Relaxed surfaces of V4N5 (P63/mmc)

Miller indices refer to the conventional cell with roughly a = 2.7 Å, c = 23.1 Å. A slab's termination, or an adsorbate's site, needn't be the most stable one. Unless it was free, the lattice is the bulk crystal's, which may come from another functional.

A (0001) slab (10 N and 8 V atoms), relaxed in PBEsol:
18
Lattice="2.7351 0 0 -1.3676 2.3687 0 0 0 36.3381" pbc="T T F"
N 0 0 7.408
V 1.368 0.79 8.383
N 0 0 9.824
V 1.368 0.79 11.078
N 0 0 12.395
V 1.368 0.79 13.703
N 0 0 14.988
V 1.368 0.79 16.31
N 0 0 17.503
N 0 0 18.835
V 0 1.579 20.028
N 0 0 21.35
V 0 1.579 22.635
N 0 0 23.943
V 0 1.579 25.26
N 0 0 26.514
V 0 1.579 27.955
N 0 0 28.93

A (10-12) slab (50 N and 40 V atoms), relaxed in PBEsol:
90
Lattice="2.7351 0 0 0 23.5903 0 0 0 26.9631" pbc="T T F"
N 1.368 15.118 7.501
N 1.368 12.445 7.617
V 0 13.678 7.69
N 0 23.237 7.885
N 1.368 20.319 7.982
V 0 16.322 8.129
N 1.368 17.686 8.23
V 0 18.977 8.485
V 0 21.595 8.536
N 0 2.078 8.668
V 1.368 0.724 8.837
N 0 4.607 9.198
V 1.368 3.25 9.537
V 1.368 12.266 9.474
N 0 7.125 9.639
N 0 9.634 9.938
N 0 10.91 9.915
V 1.368 5.788 10.024
V 1.368 14.839 9.975
N 1.368 21.74 9.962
V 1.368 8.322 10.386
V 1.368 17.491 10.432
N 1.368 23.003 10.361
N 0 13.409 10.471
N 1.368 1.769 10.89
N 0 16.017 10.932
V 1.368 20.095 11.028
V 0 0.348 11.352
N 1.368 4.235 11.385
N 0 18.617 11.458
N 1.368 6.75 11.829
V 0 11.83 11.807
V 0 2.824 11.897
N 0 21.089 12.129
N 1.368 9.198 12.204
V 0 14.404 12.264
V 0 5.367 12.385
N 1.368 10.515 12.385
N 0 22.365 12.525
V 0 16.991 12.748
V 0 7.911 12.809
N 1.368 12.978 12.809
N 0 1.23 13.18
N 1.368 15.54 13.26
V 0 19.552 13.33
V 1.368 23.348 13.633
N 0 3.769 13.703
N 1.368 18.079 13.783
V 1.368 2.318 14.215
N 0 6.331 14.154
V 1.368 11.399 14.154
N 1.368 20.534 14.438
N 0 8.794 14.578
V 1.368 13.942 14.578
V 1.368 4.905 14.699
N 0 10.112 14.759
N 1.368 21.811 14.834
N 0 12.559 15.134
V 1.368 16.486 15.066
V 1.368 7.479 15.156
N 1.368 0.692 15.505
N 0 15.074 15.578
V 1.368 18.961 15.611
V 0 22.804 15.935
N 1.368 3.292 16.031
N 0 17.54 16.073
V 0 1.819 16.531
N 1.368 5.9 16.492
V 0 10.988 16.577
N 0 19.896 16.602
V 0 13.521 16.939
V 0 4.47 16.988
N 1.368 8.399 17.048
N 1.368 9.675 17.025
N 0 21.16 17.001
N 1.368 12.184 17.324
V 0 16.06 17.426
V 0 7.043 17.489
N 1.368 14.702 17.765
V 0 18.586 18.127
N 1.368 17.231 18.295
V 1.368 21.305 18.427
V 1.368 0.332 18.478
N 0 1.624 18.733
V 1.368 2.987 18.834
N 0 22.58 18.981
N 1.368 19.663 19.078
V 1.368 5.631 19.273
N 0 6.864 19.346
N 0 4.192 19.462

A (10-11) slab (50 N and 40 V atoms), relaxed in PBEsol:
90
Lattice="2.7351 0 0 1.3676 23.2308 0 0 0 26.206" pbc="T T F"
N 2.735 0.395 7.521
N 2.735 3.053 7.758
N 2.735 20.596 7.906
N 2.735 5.705 7.997
V 1.368 13.664 7.962
V 1.368 1.738 8.169
N 2.735 8.344 8.21
N 2.735 12.244 8.163
V 1.368 21.975 8.16
N 2.735 10.962 8.302
N 2.735 17.877 8.301
V 1.368 19.249 8.383
V 1.368 4.36 8.468
V 1.368 16.527 8.542
V 1.368 6.996 8.691
N 2.735 14.902 8.729
V 1.368 9.623 8.844
N 2.735 22.461 9.531
N 1.368 0.532 9.789
N 1.368 2.954 9.962
V 2.735 13.215 10.13
N 1.368 5.511 10.191
N 1.368 8.101 10.405
V 2.735 1.587 10.643
N 1.368 10.597 10.611
V 2.735 15.721 10.582
V 2.735 18.316 10.597
V 2.735 4.143 10.848
N 1.368 11.916 10.782
V 2.735 20.979 10.821
V 2.735 6.755 11.062
N 1.368 14.362 11.128
V 2.735 9.344 11.299
N 1.368 16.975 11.345
N 1.368 19.571 11.469
N 1.368 22.091 11.802
N 2.735 0.179 12.025
N 2.735 2.694 12.334
N 2.735 5.275 12.523
V 1.368 12.918 12.527
N 2.735 7.885 12.736
V 1.368 15.505 12.83
V 1.368 1.291 12.999
N 2.735 10.351 13.026
V 1.368 18.13 12.995
V 1.368 3.893 13.211
N 2.735 11.673 13.18
V 1.368 20.732 13.207
V 1.368 6.518 13.376
N 2.735 14.138 13.47
V 1.368 9.105 13.679
N 2.735 16.748 13.684
N 2.735 19.329 13.872
N 2.735 21.844 14.181
N 2.735 23.163 14.405
N 1.368 2.452 14.737
N 1.368 5.048 14.861
V 2.735 12.68 14.907
N 1.368 7.661 15.078
V 2.735 15.269 15.144
V 2.735 1.044 15.385
N 1.368 10.107 15.424
V 2.735 17.88 15.359
V 2.735 3.707 15.609
V 2.735 6.303 15.624
N 1.368 11.426 15.595
V 2.735 20.436 15.563
N 1.368 13.922 15.801
N 1.368 16.513 16.015
V 2.735 8.808 16.076
N 1.368 19.069 16.244
N 1.368 21.491 16.417
N 1.368 22.793 16.675
V 1.368 12.4 17.362
N 2.735 7.122 17.477
V 1.368 15.027 17.515
V 1.368 5.497 17.664
V 1.368 17.663 17.738
V 1.368 2.774 17.823
N 2.735 4.146 17.905
N 2.735 11.062 17.904
V 1.368 0.048 18.046
N 2.735 9.779 18.043
N 2.735 13.679 17.996
V 1.368 20.285 18.037
V 1.368 8.359 18.244
N 2.735 16.318 18.209
N 2.735 1.427 18.3
N 2.735 18.97 18.448
N 2.735 21.628 18.685

A (10-18) slab (60 N and 48 V atoms, net moment 2 μB), relaxed in PBEsol:
108
Lattice="2.7351 0 0 0 29.8856 0 0 0 25.6362" pbc="T T F"
V 1.368 1.044 7.343
N 1.368 20.752 7.486
N 0 2.37 7.607
N 1.368 14.367 7.613
N 1.368 29.182 7.568
N 0 17.462 7.665
V 0 22.062 7.658
V 1.368 18.798 7.89
V 0 15.48 7.951
V 1.368 9.968 8.705
N 0 11.3 8.813
V 1.368 3.061 8.876
V 0 6.512 8.886
N 1.368 22.886 8.899
N 0 26.178 8.855
N 1.368 7.979 8.959
V 0 29.328 8.951
N 0 4.555 9.183
V 0 24.398 9.153
N 1.368 1.017 9.301
N 0 19.356 9.313
N 0 27.32 9.317
N 0 12.459 9.451
N 1.368 15.952 9.482
V 1.368 20.857 9.491
V 1.368 13.906 9.655
V 0 17.404 9.683
V 0 8.469 10.438
V 1.368 4.984 10.614
N 1.368 9.925 10.578
N 1.368 24.784 10.561
V 0 1.482 10.696
N 0 6.489 10.822
V 1.368 27.798 10.845
N 1.368 2.99 10.943
N 0 21.397 10.891
N 0 29.326 11.038
N 1.368 17.911 11.128
V 1.368 22.912 11.051
N 0 14.396 11.161
V 0 19.404 11.341
N 1.368 25.868 11.332
N 1.368 10.971 11.393
V 0 12.397 11.519
V 1.368 15.886 11.454
V 1.368 6.989 12.279
V 0 3.488 12.415
N 0 8.412 12.412
N 0 23.351 12.413
V 1.368 29.837 12.473
N 0 1.469 12.736
N 1.368 4.976 12.655
V 0 26.314 12.694
N 1.368 19.914 12.759
N 0 16.402 12.9
V 0 21.442 12.942
N 1.368 27.842 12.877
N 1.368 12.894 12.982
N 0 9.458 13.225
V 0 14.383 13.221
V 1.368 17.918 13.163
N 0 24.405 13.223
V 1.368 10.881 13.357
V 0 5.473 14.117
V 1.368 1.985 14.183
N 1.368 6.899 14.243
N 1.368 21.888 14.304
V 0 28.352 14.295
N 0 3.474 14.475
N 1.368 29.845 14.508
N 0 18.43 14.598
V 1.368 24.844 14.585
N 1.368 14.88 14.693
N 0 26.358 14.745
N 0 11.381 14.815
V 1.368 19.958 14.791
V 0 16.388 14.94
V 1.368 12.886 15.022
N 1.368 7.945 15.058
N 1.368 22.972 15.075
V 0 9.401 15.198
V 0 0.467 15.954
V 1.368 3.964 15.981
V 1.368 26.899 16.145
N 1.368 1.918 16.154
N 0 5.411 16.185
N 1.368 16.853 16.335
N 0 20.436 16.319
N 0 28.399 16.323
N 0 13.315 16.453
V 0 23.358 16.483
N 1.368 9.891 16.677
V 0 11.358 16.75
V 0 18.428 16.685
N 1.368 24.869 16.737
N 0 6.57 16.823
V 1.368 14.809 16.76
N 0 21.578 16.781
V 1.368 7.902 16.931
V 0 2.39 17.686
V 1.368 28.958 17.746
N 0 0.408 17.972
N 1.368 3.503 18.023
N 0 15.5 18.029
V 0 25.694 17.978
N 1.368 18.574 18.068
N 1.368 27.004 18.15
V 1.368 16.827 18.293
